Relaxed structures from a DFT study of F on N's site next to Ge on Ga's site in GaN (P63mc)

They can include metastable forms, forms that only their symmetry keeps from distorting, and reference structures, such as a clean host or a free molecule. Many lattices were held, and may come from another functional. Learned potentials proposed many of the starting structures, and made any amorphous part.

A supercell with the defect (1 F, 77 Ga, 1 Ge and 77 N atoms, charge +1), relaxed in r2SCAN:
156
Lattice="11.1438 -2.7574 5.1846 -1.592 -8.2721 10.3692 6.3679 -5.5148 -10.3692" pbc="T T T"
N 7.965 -6.435 -8.419
Ga 6.383 -7.357 -7.772
N 6.365 -7.349 -5.827
N 9.548 -7.349 -5.825
N 12.736 -7.305 -5.791
N 4.766 -4.593 -5.847
Ga 6.377 -9.189 -5.188
Ga 9.557 -9.185 -5.184
Ga 4.774 -6.429 -5.188
Ga 7.956 -6.432 -5.186
Ga 11.123 -6.415 -5.17
N 6.371 -9.192 -3.234
N 9.553 -9.189 -3.232
N 12.736 -9.181 -3.229
N 15.923 -9.181 -3.244
N 4.771 -6.435 -3.237
N 7.951 -6.434 -3.236
N 11.122 -6.429 -3.224
N 3.183 -3.679 -3.235
N 6.359 -3.677 -3.24
Ga 4.778 -10.105 -2.613
Ga 7.966 -10.11 -2.595
Ga 11.142 -10.107 -2.591
Ga 14.315 -10.107 -2.585
Ga 6.363 -7.352 -2.6
Ga 9.537 -7.353 -2.59
Ga 12.701 -7.346 -2.58
Ga 15.887 -7.335 -2.613
Ga 4.773 -4.597 -2.594
Ga 7.947 -4.597 -2.601
N 4.769 -10.122 -0.655
N 6.446 -12.868 -0.632
N 7.966 -10.111 -0.64
N 11.148 -10.111 -0.637
N 14.33 -10.11 -0.641
N 3.187 -7.381 -0.64
N 6.362 -7.358 -0.645
N 9.548 -7.353 -0.638
N 12.732 -7.356 -0.633
N 4.781 -4.605 -0.64
N 7.949 -4.605 -0.648
N 11.153 -4.603 -0.642
N 3.199 -1.847 -0.64
Ga 4.945 -11.884 0.04
Ga 8.02 -11.946 0.007
Ga 11.162 -11.947 0.006
Ga 14.334 -11.948 -0.001
Ga 6.382 -9.182 -0.004
Ga 9.558 -9.188 0.002
Ga 12.737 -9.192 0.005
Ga 4.771 -6.442 0
Ga 7.954 -6.441 -0.004
Ga 11.141 -6.44 0.002
Ga 14.322 -6.43 -0.003
Ga 3.193 -3.686 -0.001
Ga 6.366 -3.681 0
Ga 9.551 -3.708 -0.042
Ga 1.615 -0.933 0
N 4.768 -11.958 1.942
N 6.362 -9.199 1.947
N 9.555 -3.715 1.92
N 9.561 -14.706 1.96
N 11.149 -11.957 1.961
N 14.322 -11.958 1.958
N 7.963 -11.949 1.958
N 3.175 -9.197 1.955
N 9.552 -9.197 1.954
N 12.736 -9.201 1.954
N 1.595 -6.435 1.951
N 4.775 -6.435 1.952
N 7.958 -6.442 1.951
N 11.146 -6.446 1.953
N 3.187 -3.677 1.952
N 6.369 -3.67 1.958
Ga 6.378 -12.878 2.6
Ga 9.553 -12.867 2.601
Ga 12.733 -12.869 2.611
Ga 4.768 -10.101 2.599
Ga 7.96 -10.111 2.595
Ga 11.143 -10.113 2.596
Ga 14.328 -10.114 2.591
Ga 3.183 -7.353 2.593
Ga 6.363 -7.357 2.586
Ga 9.553 -7.36 2.592
Ga 12.741 -7.364 2.589
Ga 1.598 -4.598 2.595
Ga 4.775 -4.596 2.591
Ga 7.952 -4.604 2.569
Ga 11.157 -4.616 2.593
Ga 3.191 -1.842 2.594
Ga 6.366 -1.838 2.611
N 6.358 -12.865 4.544
N 4.773 -10.11 4.543
N 7.953 -10.106 4.547
N 11.139 -10.108 4.549
N 6.365 -7.352 4.539
N 9.552 -7.355 4.547
N 12.76 -7.382 4.541
N 3.192 -7.348 4.544
N 1.6 -4.594 4.546
N 4.79 -4.581 4.545
N 7.958 -4.584 4.528
N 9.533 -12.858 4.552
N 12.692 -12.887 4.578
N 1.591 -10.103 4.554
N 11.184 -4.666 4.553
Ge 12.838 -14.759 5.184
Ga 4.764 -11.95 5.178
Ga 14.312 -11.968 5.192
Ga 7.944 -11.941 5.19
Ga 11.114 -11.94 5.198
Ga 3.184 -9.185 5.188
Ga 6.364 -9.19 5.186
Ga 9.546 -9.194 5.188
Ga 12.744 -9.212 5.185
Ga 11.174 -6.491 5.19
Ga 1.603 -6.431 5.184
Ga 4.78 -6.425 5.183
Ga 7.952 -6.45 5.178
Ga 9.577 -3.868 5.225
Ga 6.37 -3.652 5.194
N 12.679 -14.674 7.147
N 7.949 -11.945 7.144
N 11.127 -11.936 7.143
N 3.186 -9.189 7.138
N 6.366 -9.187 7.14
N 9.547 -9.185 7.143
N 1.605 -6.433 7.136
N 4.782 -6.427 7.134
N 7.961 -6.422 7.129
N 11.15 -6.436 7.139
Ga 9.543 -12.864 7.776
Ga 12.712 -12.843 7.791
Ga 1.6 -10.114 7.776
Ga 4.774 -10.112 7.772
Ga 7.957 -10.107 7.776
Ga 11.144 -10.102 7.772
Ga 0.025 -7.355 7.777
Ga 3.197 -7.351 7.776
Ga 6.369 -7.347 7.772
Ga 9.552 -7.343 7.769
N 4.779 -10.117 9.728
N 7.966 -10.113 9.745
N 11.159 -10.112 9.724
N 3.218 -7.36 9.73
N 6.38 -7.351 9.727
N 9.558 -7.34 9.72
Ga 6.358 -9.185 10.343
Ga 9.581 -9.177 10.326
Ga 11.143 -11.946 10.376
Ga 3.192 -9.195 10.374
N 11.143 -11.949 12.332
N 6.372 -9.195 12.327
N 9.585 -9.179 12.288
Ga 7.989 -10.129 12.691
F 8.686 -10.538 14.535
